Relaxed point defects in In2Cr3O12 (R-3)

Each is one defect in a periodic cell, named by the atoms that it adds and removes. Nearby atoms may have rearranged, and its site needn't be the most stable one. Unless it was free, the lattice is the bulk crystal's, which may come from another functional.

One interstitial Ag atom (AgCr12In8O48, net moment 1 μB), relaxed in r2SCAN with the lattice free:
69
Lattice="4.4987 7.7921 0.0001 4.4987 -7.7921 -0.0001 17.995 10.3896 -15.9903" pbc="T T T"
In 22.489 7.774 -15.652
O 23.846 11.896 -15.068
O 20.881 12.33 -15.068
O 22.739 14.681 -15.068
O 20.85 7.108 -14.468
O 22.73 9.526 -14.468
O 19.386 14.481 -14.468
Cr 19.325 7.396 -13.947
Cr 23.742 10.703 -13.947
Cr 19.9 13.016 -13.947
O 19.109 9.001 -13.701
O 16.243 10.087 -13.701
O 18.617 12.026 -13.701
O 18.656 3.53 -12.543
O 16.231 5.423 -12.543
O 19.083 6.577 -12.543
In 17.99 10.372 -12.526
In 17.99 5.177 -11.39
O 17.384 8.741 -11.276
O 19.705 10.663 -11.276
O 16.88 11.712 -11.276
Cr 16.07 2.677 -9.904
O 17.353 3.727 -9.912
Cr 12.117 4.764 -9.904
O 17.053 6.453 -9.912
Cr 16.785 8.09 -9.904
O 15.065 13.142 -9.912
O 16.615 1.131 -9.809
O 13.183 6.009 -9.809
O 15.173 8.39 -9.809
In 13.491 7.774 -8.659
O 13.091 0.894 -8.606
O 15.151 3.076 -8.606
O 12.231 3.768 -8.606
Ag 13.491 12.969 -8.002
O 14.751 6.585 -7.398
O 11.831 7.278 -7.398
O 13.891 9.46 -7.398
In 13.491 2.579 -7.346
O 11.809 1.964 -6.196
O 13.799 4.344 -6.196
O 10.367 9.223 -6.196
O 11.918 -2.789 -6.093
Cr 10.197 2.264 -6.101
O 9.929 3.901 -6.093
Cr 14.865 5.59 -6.101
O 9.629 6.626 -6.093
Cr 10.913 7.676 -6.101
O 10.102 -1.358 -4.729
O 7.277 -0.309 -4.729
O 9.598 1.613 -4.729
In 8.992 5.177 -4.615
In 8.992 -0.018 -3.478
O 7.899 3.776 -3.462
O 10.752 4.93 -3.462
O 8.326 6.824 -3.462
O 8.365 -1.673 -2.304
O 10.739 0.266 -2.304
O 7.873 1.352 -2.304
Cr 7.083 -2.662 -2.058
Cr 7.657 2.958 -2.057
Cr 7.738 7.442 -2.057
O 7.596 -4.127 -1.537
O 4.252 0.827 -1.537
O 6.132 3.246 -1.537
O 4.243 -4.327 -0.937
O 6.101 -1.977 -0.937
O 3.137 -1.542 -0.937
In 4.494 2.579 -0.353
